Relaxed crystal structures

CoNbO4 (I41md), relaxed in r2SCAN:
{"group": "I4_1md", "cell": {"a": 6.482, "c": 5.833}, "sites": [["Co", "4a", 0, 0, 0], ["Nb", "4a", 0, 0, 0.5147], ["O", "8b", 0, 0.2932, -0.0028], ["O", "8b", 0, 0.3071, 0.4884]]}
